Relaxed structures from a DFT study of Al on Ga's site at the threading screw (c-type) dislocation in GaN (P63mc)

They can include metastable forms and reference structures, such as a clean host or a free molecule. Learned potentials proposed many of the starting structures, and made any amorphous part.

The defect in the dipole's cell (AlGa335N336, charge +2, net moment 2 μB), relaxed in r2SCAN:
672
Lattice="17.5781 -19.2567 2.5678 20.6375 19.2567 -2.5087 0 0 10.3674" pbc="T T T"
N 15.375 13.306 -1.383
N 16.965 10.539 -1.336
N 23.312 10.562 -1.306
N 24.893 13.328 -1.293
N 20.138 10.554 -1.244
N 18.541 13.317 -1.184
N 21.718 13.325 -1.16
N 23.286 16.093 -0.987
Ga 13.754 8.703 -0.913
Ga 26.521 8.728 -0.893
N 20.106 16.086 -0.943
Ga 15.346 11.456 -0.794
Ga 15.352 5.956 -0.658
Ga 24.923 5.986 -0.684
Ga 16.945 8.707 -0.683
Ga 23.33 8.726 -0.671
Ga 24.923 11.474 -0.735
Ga 20.137 8.718 -0.6
Ga 18.536 11.461 -0.616
Ga 21.73 11.469 -0.598
Ga 16.931 14.209 -0.565
Ga 18.545 5.966 -0.512
Ga 21.734 5.979 -0.517
Ga 20.124 14.212 -0.457
Ga 23.317 14.219 -0.508
Ga 23.323 3.244 -0.353
Ga 16.961 3.216 -0.331
Ga 20.145 3.226 -0.284
N 4.247 3.239 -0.242
Ga 18.508 16.954 -0.233
Ga 21.696 16.963 -0.22
Ga 12.196 0.484 0.023
Ga 15.385 0.471 -0.014
Ga 18.567 0.471 -0.003
Ga 21.734 0.483 0.005
Ga 24.87 0.517 -0.017
N 32.812 3.209 0.011
N 7.491 3.227 0.073
N 9.238 0.419 0.219
Ga 2.628 2.287 0.239
Ga 23.376 -2.266 0.378
Ga 5.817 2.288 0.371
Ga 34.461 2.255 0.391
N 28.236 -3.176 0.498
Ga 13.822 -2.282 0.467
N 9.053 5.948 0.511
N 31.232 5.963 0.473
Ga 26.549 -2.249 0.618
N 29.587 3.203 0.65
Ga 31.264 2.241 0.65
N 10.621 8.705 0.7
N 29.658 8.728 0.73
Ga 24.975 -5.023 0.785
N 8.941 -3.146 0.775
N 10.735 3.214 0.835
N 7.427 -5.926 0.915
Ga 12.241 -5.028 0.895
Ga 10.63 -2.267 0.933
Ga 9.041 2.396 0.891
Ga 7.391 5.037 0.882
Ga 32.875 5.02 0.852
N 28.068 5.962 0.925
N 12.223 5.946 0.977
N 13.794 8.699 1.042
Ga 10.65 -7.774 1.134
Ga 26.566 -7.787 1.084
N 31.362 -3.158 1.122
N 26.487 8.729 1.062
Ga 28.143 -5.014 1.194
Ga 8.986 7.783 1.155
N 15.39 11.445 1.159
N 24.899 11.495 1.22
N 5.81 -3.165 1.319
N 26.498 3.174 1.332
Ga 29.717 5.028 1.308
N 15.375 5.922 1.298
N 24.906 5.954 1.272
N 16.966 8.69 1.271
N 23.315 8.72 1.283
N 18.552 11.467 1.337
Ga 9.06 -4.995 1.357
N 13.8 3.138 1.44
Ga 10.585 5.038 1.404
N 18.554 5.934 1.443
N 21.733 5.948 1.437
N 20.14 8.708 1.354
N 21.725 11.481 1.355
N 16.97 14.229 1.39
N 23.306 14.252 1.446
Ga 7.476 -7.774 1.493
Ga 29.739 -7.792 1.452
N 34.504 -3.167 1.527
Ga 29.708 -2.225 1.538
Ga 12.166 7.792 1.541
Ga 28.116 7.804 1.539
N 20.134 14.239 1.497
N 16.974 3.166 1.626
N 23.334 3.184 1.605
Ga 31.321 -5.035 1.684
N 7.162 -0.378 1.683
N 28.211 0.374 1.715
N 20.156 3.179 1.672
Ga 13.758 10.537 1.652
Ga 26.521 10.563 1.711
N 18.537 16.995 1.72
N 21.708 17.002 1.734
Ga 5.871 -5.036 1.783
N 4.163 -0.392 1.819
Ga 28.133 2.313 1.822
Ga 26.531 5.06 1.806
Ga 15.35 7.785 1.841
Ga 24.931 7.811 1.842
Ga 15.366 13.257 1.849
Ga 7.389 -2.262 1.897
N 1.018 -0.41 1.86
N 32.862 -0.38 1.883
N 36.058 -0.412 1.93
N 15.407 0.395 1.941
N 24.962 0.418 1.945
Ga 13.757 5.033 1.87
Ga 16.951 10.529 1.895
Ga 23.332 10.558 1.923
Ga 24.923 13.314 1.935
N 12.233 0.291 1.971
N 18.586 0.418 1.953
N 21.771 0.425 1.963
Ga 18.546 7.792 1.995
Ga 21.739 7.805 1.997
Ga 20.139 10.547 1.987
Ga 18.54 13.287 2.044
N 29.458 -0.283 2.097
Ga 12.231 2.228 2.06
Ga 16.954 5.043 2.094
Ga 23.338 5.061 2.076
Ga 21.73 13.301 2.069
Ga 4.24 -2.284 2.194
Ga 32.886 -2.303 2.16
N 2.619 2.349 2.195
Ga 20.147 5.052 2.157
Ga 23.314 16.054 2.24
N 15.394 -16.034 2.309
N 18.608 -16.025 2.255
N 17.014 -2.336 2.269
N 20.207 -2.326 2.254
N 23.41 -2.323 2.337
Ga 8.8 0.346 2.316
Ga 15.387 2.29 2.313
Ga 24.936 2.319 2.272
N 5.805 2.372 2.32
Ga 20.121 16.041 2.285
N 13.832 -2.362 2.419
Ga 18.567 2.3 2.39
Ga 21.751 2.309 2.387
N 34.443 2.336 2.351
N 17.001 -13.292 2.502
N 20.213 -13.286 2.512
N 18.613 -5.072 2.477
N 21.812 -5.064 2.53
N 18.609 -10.551 2.603
N 17.011 -7.814 2.623
N 20.214 -7.808 2.612
N 15.417 -5.08 2.573
N 26.638 -2.333 2.599
Ga 2.595 0.46 2.597
Ga 5.712 0.469 2.601
N 13.791 -13.294 2.653
N 23.427 -13.292 2.695
N 15.403 -10.554 2.679
N 21.817 -10.548 2.684
N 25.01 -5.049 2.741
Ga 13.845 -0.463 2.74
Ga 17.006 -0.454 2.691
Ga 20.18 -0.446 2.695
Ga 23.359 -0.434 2.721
Ga 26.546 -0.424 2.724
Ga 34.478 0.437 2.699
Ga 31.37 0.542 2.698
Ga 37.65 0.451 2.673
N 31.237 2.412 2.65
Ga 17.014 -16.976 2.806
N 13.812 -7.817 2.786
N 23.415 -7.801 2.755
N 12.231 -5.093 2.846
N 7.424 5.056 2.836
N 32.849 5.075 2.808
N 25.018 -10.552 2.919
N 12.201 -10.54 2.904
N 10.681 -2.425 2.889
N 8.963 2.262 2.855
N 26.603 -7.798 3.04
Ga 18.615 -3.203 2.97
Ga 21.799 -3.192 3.009
Ga 4.198 3.212 2.985
Ga 15.419 -14.23 3.126
Ga 18.607 -14.222 3.062
N 10.61 -7.774 3.09
Ga 15.446 -3.212 3.054
Ga 10.714 -0.542 3.092
N 9.034 7.768 3.113
Ga 21.791 -14.219 3.152
Ga 17.017 -11.473 3.234
Ga 20.202 -11.466 3.239
Ga 17.028 -5.963 3.195
Ga 20.208 -5.954 3.177
N 28.2 -5.061 3.153
Ga 24.993 -3.169 3.187
Ga 32.885 3.2 3.229
Ga 15.432 -8.722 3.335
Ga 18.614 -8.714 3.252
Ga 21.797 -8.708 3.321
Ga 23.389 -5.944 3.309
N 9.009 -4.998 3.317
Ga 12.308 -3.248 3.349
Ga 7.372 3.18 3.283
N 29.64 5.034 3.268
Ga 13.83 -11.471 3.384
Ga 23.384 -11.466 3.405
N 7.433 -7.757 3.45
N 29.785 -7.797 3.409
Ga 13.855 -5.978 3.372
N 10.629 4.976 3.363
Ga 24.974 -8.711 3.54
N 29.921 -2.483 3.494
N 12.206 7.756 3.499
N 28.071 7.795 3.496
Ga 12.241 -8.707 3.562
Ga 26.554 -5.955 3.611
N 31.411 -5.083 3.634
N 13.792 10.531 3.607
Ga 10.653 -11.466 3.676
Ga 10.656 -5.941 3.717
N 5.843 -4.984 3.742
Ga 28.174 -3.242 3.716
Ga 8.978 5.932 3.735
Ga 31.296 5.951 3.698
N 26.488 10.564 3.667
N 27.987 2.257 3.786
N 13.798 4.989 3.827
N 26.472 5.037 3.762
N 15.379 7.766 3.796
N 24.899 7.799 3.796
N 16.966 10.538 3.848
N 15.375 13.305 3.805
Ga 9.063 -8.697 3.895
Ga 28.15 -8.713 3.874
N 7.428 -2.183 3.855
Ga 29.661 3.222 3.877
N 18.555 7.78 3.948
N 21.728 7.793 3.95
Ga 10.574 8.703 3.928
N 20.139 10.553 3.94
N 23.313 10.561 3.878
N 24.894 13.328 3.891
Ga 29.75 -5.972 4.043
Ga 9.075 -3.183 3.975
N 12.242 2.181 4.006
Ga 10.569 3.15 4.006
N 16.97 5.013 4.048
N 23.312 5.036 4.03
Ga 29.704 8.72 3.957
N 18.544 13.315 3.998
N 21.719 13.324 4.024
Ga 7.474 -5.938 4.143
N 32.971 -2.267 4.111
N 4.252 -2.236 4.149
Ga 29.751 -0.725 4.12
N 20.144 5.026 4.11
N 24.889 2.282 4.225
Ga 12.161 5.94 4.204
Ga 28.112 5.976 4.154
N 20.111 16.085 4.241
N 23.289 16.093 4.197
N 15.387 2.248 4.267
N 18.564 2.265 4.344
N 21.736 2.273 4.341
Ga 13.754 8.702 4.27
Ga 26.522 8.728 4.291
Ga 31.39 -3.319 4.416
Ga 15.347 11.453 4.39
Ga 24.924 11.474 4.449
Ga 5.885 -3.188 4.542
N 2.644 0.498 4.55
N 5.866 0.521 4.539
Ga 15.351 5.954 4.525
Ga 24.924 5.987 4.501
Ga 16.945 8.705 4.501
Ga 23.33 8.726 4.513
N 16.981 -0.49 4.646
N 20.168 -0.482 4.649
N 37.662 0.489 4.627
Ga 26.508 3.263 4.561
Ga 20.138 8.717 4.584
Ga 18.537 11.46 4.567
Ga 21.731 11.469 4.586
Ga 16.935 14.207 4.619
N 13.78 -0.506 4.699
N 23.336 -0.479 4.675
N 26.464 -0.459 4.694
N 31.257 0.394 4.668
N 34.466 0.477 4.653
Ga 13.755 3.208 4.658
Ga 18.546 5.965 4.672
Ga 21.736 5.978 4.666
Ga 20.125 14.212 4.727
Ga 23.318 14.219 4.676
N 17.004 -16.92 4.763
Ga 34.517 -3.23 4.754
Ga 23.329 3.243 4.832
N 18.604 -3.226 4.925
Ga 7.509 -0.44 4.911
Ga 28.001 0.603 4.904
N 4.254 3.233 4.942
Ga 16.961 3.216 4.852
Ga 20.149 3.225 4.9
N 18.605 -14.177 5.016
N 15.396 -3.231 5.011
N 21.813 -3.221 4.966
Ga 4.252 -0.457 5.047
Ga 18.514 16.955 4.95
Ga 21.699 16.963 4.964
N 15.405 -14.185 5.082
N 21.804 -14.17 5.106
N 17.007 -5.967 5.149
N 20.216 -5.964 5.131
Ga 1.05 -0.463 5.087
Ga 32.876 -0.518 5.105
N 10.5 -0.431 5.08
N 17.007 -11.445 5.188
N 20.211 -11.439 5.193
N 18.612 -8.704 5.205
N 25.033 -3.208 5.15
Ga 36.074 -0.477 5.154
Ga 12.215 0.476 5.184
Ga 15.393 0.47 5.165
Ga 18.575 0.471 5.181
Ga 21.747 0.483 5.19
Ga 24.897 0.516 5.158
N 32.809 3.211 5.193
N 13.805 -11.445 5.339
N 15.406 -8.707 5.289
N 21.819 -8.704 5.275
N 13.799 -5.966 5.329
N 23.426 -5.96 5.266
N 12.18 -3.217 5.312
N 7.499 3.224 5.258
N 23.414 -11.45 5.359
Ga 2.631 2.286 5.423
Ga 15.419 -16.062 5.535
Ga 18.6 -16.051 5.483
N 12.2 -8.703 5.519
N 25.02 -8.715 5.497
Ga 17.012 -2.284 5.497
Ga 20.198 -2.279 5.482
N 9.307 0.318 5.465
N 10.61 -11.463 5.633
N 26.626 -5.952 5.57
Ga 23.387 -2.266 5.564
Ga 5.827 2.281 5.551
Ga 34.459 2.258 5.577
Ga 17.013 -13.303 5.731
Ga 20.194 -13.296 5.741
N 10.592 -5.937 5.676
Ga 18.613 -5.036 5.707
N 28.268 -3.163 5.679
Ga 13.834 -2.285 5.651
N 9.052 5.951 5.694
N 31.232 5.967 5.657
Ga 18.609 -10.545 5.833
N 28.201 -8.724 5.832
Ga 20.206 -7.788 5.843
Ga 15.429 -5.04 5.803
Ga 21.799 -5.03 5.759
Ga 26.577 -2.249 5.813
N 29.586 3.22 5.828
Ga 13.836 -13.301 5.879
Ga 23.376 -13.301 5.923
Ga 15.426 -10.548 5.909
Ga 21.794 -10.542 5.913
N 9.021 -8.7 5.851
Ga 17.02 -7.792 5.854
Ga 31.26 2.291 5.877
N 10.622 8.708 5.884
N 29.657 8.731 5.914
Ga 13.836 -7.795 6.017
Ga 23.391 -7.785 5.984
N 29.798 -5.95 6.002
Ga 24.982 -5.018 5.969
N 8.957 -3.151 5.956
N 10.732 3.216 6.005
Ga 32.876 5.027 6.037
Ga 24.979 -10.551 6.147
Ga 12.242 -10.545 6.132
N 7.43 -5.926 6.1
Ga 12.249 -5.036 6.078
Ga 10.653 -2.273 6.087
Ga 9.049 2.396 6.065
Ga 7.394 5.036 6.066
N 28.066 5.966 6.108
N 12.223 5.947 6.16
N 13.795 8.701 6.226
N 26.487 8.732 6.246
Ga 10.652 -7.775 6.317
Ga 26.569 -7.783 6.268
N 31.38 -3.171 6.344
Ga 8.987 7.785 6.338
N 15.388 11.453 6.343
Ga 28.155 -5.004 6.38
N 24.9 11.497 6.404
Ga 9.065 -4.995 6.539
N 5.813 -3.165 6.502
N 26.513 3.163 6.517
Ga 29.714 5.036 6.497
N 15.376 5.925 6.482
N 24.91 5.95 6.455
N 16.966 8.693 6.455
N 20.141 8.707 6.537
N 23.317 8.719 6.466
N 18.553 11.467 6.521
N 21.726 11.48 6.539
Ga 29.742 -7.789 6.636
N 13.803 3.145 6.619
Ga 10.583 5.038 6.58
N 18.556 5.935 6.626
N 21.735 5.946 6.621
N 16.976 14.228 6.572
N 23.307 14.253 6.63
Ga 7.477 -7.774 6.677
N 34.513 -3.168 6.712
Ga 12.166 7.794 6.724
Ga 28.115 7.807 6.723
N 20.136 14.238 6.68
Ga 29.751 -2.233 6.767
N 16.975 3.168 6.809
N 23.341 3.179 6.789
Ga 13.759 10.54 6.836
Ga 31.33 -5.038 6.897
N 7.174 -0.379 6.872
N 28.315 0.348 6.861
N 20.158 3.178 6.856
Ga 26.522 10.566 6.895
N 18.535 16.993 6.904
N 21.706 17.001 6.918
Ga 5.873 -5.037 6.968
N 1.02 -0.41 7.042
N 4.165 -0.394 6.997
Ga 28.148 2.301 7.031
Ga 26.535 5.055 6.994
Ga 15.351 7.788 7.024
Ga 24.932 7.809 7.026
Ga 15.366 13.266 7.032
Ga 7.396 -2.275 7.076
N 32.872 -0.383 7.071
N 36.062 -0.411 7.111
N 12.245 0.32 7.147
N 15.409 0.401 7.123
N 18.589 0.419 7.137
N 21.78 0.423 7.146
N 24.99 0.407 7.121
Ga 13.759 5.038 7.053
Ga 16.95 10.532 7.078
Ga 23.333 10.558 7.107
Ga 24.925 13.317 7.119
N 29.574 -0.296 7.234
Ga 12.227 2.254 7.236
Ga 18.547 7.793 7.178
Ga 21.74 7.804 7.18
Ga 20.14 10.547 7.171
Ga 18.542 13.287 7.228
Ga 16.955 5.045 7.278
Ga 20.149 5.052 7.341
Ga 23.34 5.059 7.26
Ga 21.731 13.301 7.253
N 18.61 -16.026 7.439
Ga 4.241 -2.285 7.378
N 20.21 -2.326 7.438
Ga 32.902 -2.305 7.357
N 2.622 2.348 7.378
Ga 23.313 16.054 7.424
N 15.392 -16.034 7.493
N 17.014 -2.334 7.453
N 23.417 -2.325 7.522
Ga 8.78 0.359 7.493
Ga 15.387 2.295 7.496
Ga 24.944 2.311 7.456
N 34.441 2.338 7.536
N 5.812 2.37 7.5
Ga 20.119 16.04 7.468
N 13.83 -2.349 7.605
Ga 18.568 2.301 7.574
Ga 21.754 2.308 7.571
N 17.001 -13.292 7.686
N 20.214 -13.288 7.696
N 18.613 -5.07 7.661
N 21.813 -5.064 7.713
N 13.791 -13.292 7.836
N 18.609 -10.55 7.787
N 17.01 -7.812 7.807
N 20.214 -7.808 7.796
N 15.415 -5.076 7.757
N 26.656 -2.344 7.787
Ga 2.596 0.46 7.78
Ga 5.704 0.469 7.785
N 31.234 2.415 7.846
N 23.428 -13.293 7.881
N 15.403 -10.552 7.863
N 21.818 -10.548 7.868
N 23.415 -7.801 7.938
N 25.013 -5.051 7.924
Ga 13.856 -0.453 7.928
Ga 17.008 -0.452 7.875
Ga 20.184 -0.446 7.878
Ga 23.369 -0.437 7.905
Ga 26.562 -0.441 7.938
Ga 34.484 0.438 7.882
Ga 31.375 0.537 7.894
Ga 37.653 0.451 7.856
Ga 17.014 -16.976 7.99
N 13.809 -7.809 7.971
N 12.222 -5.074 8.032
N 8.98 2.226 8.034
N 7.434 5.039 8.019
N 32.849 5.076 7.991
N 25.018 -10.551 8.103
N 12.201 -10.536 8.088
N 10.666 -2.361 8.056
Ga 18.607 -14.222 8.246
N 26.605 -7.797 8.224
Ga 15.443 -3.208 8.239
Ga 18.615 -3.202 8.153
Ga 21.801 -3.192 8.193
Ga 4.201 3.21 8.168
Ga 15.419 -14.229 8.31
Ga 21.793 -14.222 8.336
N 10.609 -7.767 8.274
N 28.205 -5.06 8.337
Ga 10.809 -0.497 8.264
N 9.034 7.764 8.296
Ga 17.016 -11.471 8.418
Ga 20.202 -11.467 8.423
Ga 18.613 -8.713 8.435
Ga 17.026 -5.961 8.379
Ga 20.208 -5.953 8.36
Ga 24.999 -3.173 8.373
Ga 32.885 3.202 8.42
Ga 15.43 -8.718 8.518
Ga 21.797 -8.708 8.505
Ga 23.39 -5.944 8.493
N 9.011 -4.978 8.502
Ga 12.295 -3.227 8.525
Ga 7.376 3.165 8.476
N 10.631 4.974 8.544
N 29.635 5.03 8.457
Ga 13.83 -11.468 8.568
Ga 23.385 -11.467 8.589
N 7.434 -7.751 8.634
N 29.791 -7.789 8.593
Ga 13.85 -5.968 8.556
Ga 12.239 -8.703 8.747
Ga 24.975 -8.71 8.723
N 29.959 -2.504 8.709
N 12.207 7.757 8.682
N 28.069 7.794 8.68
Ga 26.558 -5.953 8.793
N 13.791 10.532 8.791
Ga 10.653 -11.462 8.861
Ga 10.652 -5.933 8.902
N 5.844 -4.977 8.926
N 31.416 -5.03 8.856
Ga 28.202 -3.241 8.91
N 26.468 5.034 8.948
Ga 8.981 5.928 8.92
Ga 31.293 5.948 8.883
N 26.487 10.563 8.85
N 7.424 -2.159 9.036
N 27.968 2.234 8.977
N 13.8 4.991 9.011
N 15.379 7.768 8.979
N 24.898 7.799 8.98
Ga 9.063 -8.694 9.079
Ga 28.154 -8.708 9.057
Ga 29.636 3.214 9.07
N 18.554 7.781 9.131
N 21.727 7.794 9.133
Ga 10.574 8.701 9.111
Ga 29.703 8.719 9.141
Ga 29.759 -5.961 9.227
Ga 9.063 -3.162 9.169
N 12.254 2.189 9.184
Ga 10.609 3.169 9.23
N 16.97 5.013 9.232
N 23.309 5.037 9.213
Ga 7.475 -5.931 9.326
N 32.942 -2.296 9.307
N 4.249 -2.233 9.334
Ga 29.737 -0.717 9.329
N 20.142 5.027 9.293
Ga 28.107 5.975 9.338
N 24.876 2.278 9.406
Ga 12.164 5.944 9.388
N 15.388 2.249 9.45
N 18.562 2.265 9.528
N 21.73 2.274 9.525
Al 31.392 -3.293 9.599
Ga 5.886 -3.178 9.729
N 2.638 0.5 9.733
N 5.836 0.536 9.715
Ga 26.504 3.25 9.741
N 16.973 -0.489 9.83
N 20.157 -0.483 9.832
N 34.483 0.473 9.836
N 37.665 0.489 9.81
Ga 13.762 3.211 9.847
N 17.005 -16.919 9.947
Ga 34.512 -3.232 9.936
N 13.762 -0.499 9.883
N 23.313 -0.48 9.857
N 26.398 -0.478 9.893
N 31.3 0.404 9.857
N 18.598 -3.226 10.108
N 21.804 -3.223 10.149
Ga 7.473 -0.405 10.115
Ga 28.006 0.499 10.096
N 18.606 -14.177 10.2
N 15.387 -3.228 10.195
Ga 4.243 -0.453 10.235
N 10.425 -0.35 10.22
N 15.405 -14.184 10.265
N 21.807 -14.172 10.289
N 17.004 -5.966 10.333
N 20.212 -5.965 10.315
N 25.013 -3.22 10.332
Ga 1.049 -0.464 10.272
Ga 32.89 -0.519 10.274
Ga 36.081 -0.479 10.339
N 17.007 -11.444 10.372
N 20.211 -11.441 10.376
N 18.61 -8.705 10.389
N 23.42 -5.965 10.45
N 23.417 -11.457 10.543
N 13.805 -11.444 10.522
N 15.404 -8.704 10.472
N 21.818 -8.708 10.459
N 13.792 -5.96 10.512
N 12.156 -3.199 10.487
Ga 15.419 -16.061 10.719
Ga 18.601 -16.051 10.667
N 12.198 -8.702 10.703
N 25.018 -8.719 10.68
Ga 17.006 -2.284 10.681
Ga 20.192 -2.28 10.666
N 10.608 -11.464 10.817
N 26.618 -5.959 10.752
Ga 17.013 -13.303 10.915
Ga 20.196 -13.297 10.925
N 10.587 -5.935 10.861
Ga 18.61 -5.036 10.891
Ga 21.796 -5.031 10.942
Ga 18.609 -10.545 11.017
N 9.019 -8.7 11.035
N 28.199 -8.726 11.015
Ga 17.019 -7.792 11.037
Ga 20.205 -7.79 11.026
Ga 15.426 -5.038 10.988
Ga 13.836 -13.3 11.064
Ga 23.381 -13.309 11.106
Ga 15.425 -10.547 11.093
Ga 21.795 -10.546 11.096
Ga 13.833 -7.792 11.2
Ga 23.389 -7.788 11.167
N 29.788 -5.954 11.183
Ga 24.979 -10.554 11.331
Ga 12.24 -10.545 11.315
